Trigonal W3ReMn8 from first principles

This crystal was modelled from W3MoMn8 (P3m1; itself a constructed crystal) by replacing Mo by Re.

Method
We optimised the atoms and lattice with plane-wave r2SCAN in VASP, keeping the symmetry. For comparison we relaxed it with PBEsol (VASP) and the machine-learned potential MACE-MPA-0.

Computing times, on virtual CPUs of a shared Intel Xeon server
Method | k-points | One run
r2SCAN (VASP) | 7×7×4 | 3.2 min on 8 CPUs
PBEsol (VASP) | 7×7×4 | 2.2 min on 6 CPUs
OFR2 (VASP) | 7×7×4 | 2.9 min on 6 CPUs
SCAN (VASP) | 7×7×4 | 4.3 min on 4 CPUs
MACE-MPA-0 | n/a | under 1 s on 1 CPU
One run is the wall time to compute the 12-atom cell from scratch, at fixed geometry with those k-points, plus any analysis of its bands, orbitals and charges, which differs between methods.

The properties listed below are for a state with no moment on Mn. The formation energy's elemental references include antiferromagnetic fcc Mn. Optical values are for the mean permittivity over polarisations, from direct transitions, broadened by 0.1 eV or more, and lack excitons, local fields and phonons. They have a k-mesh of their own (10×10×6), which can leave them a few per cent off. Free electrons have Gaussian fillings of 0.2 eV here, and an assumed damping of 0.1 eV. In tests on known metals, the reflectance of orange or red light was typically 5 points off, but up to 30 in coloured ones such as copper and gold.

Properties
Method | Formation energy (eV/atom) | Volume per atom (Å³) | Reflectance at 589 nm (%) | Refractive index at 589 nm
r2SCAN | 0.192 | 12.03 | 67.9 | 2.90
PBEsol | −0.167 | 11.90 | 66.3 | 3.05
MACE-MPA-0 | −0.163 | 12.40 | n/a | n/a

It has no band gap in r2SCAN, and the states at the Fermi level are mainly Mn d. In GPAW, PBEsol gives a reflectance at 589 nm of 59.8% (while in VASP it gives 66.3%).

Stability
At 0 K, MACE-MPA-0 finds no imaginary vibration in a supercell of 48 atoms. In r2SCAN it is unstable against its elements.

Structure
The crystal is trigonal (P3m1). Its primitive cell in extended XYZ format, in Å:
12
Lattice="4.6611 0 0 -2.3306 4.0367 0 0 0 7.6712" pbc="T T T"
Mn 2.331 1.346 3.303
Mn 2.331 1.346 7.137
Mn 1.125 2.041 1.368
Mn 0 3.99 1.368
Mn -1.125 2.041 1.368
Mn 3.536 0.65 5.218
Mn 2.331 2.737 5.218
Mn 1.125 0.65 5.218
Re 0 2.691 6.609
W 0 0 7.606
W 0 0 2.796
W 0 2.691 3.806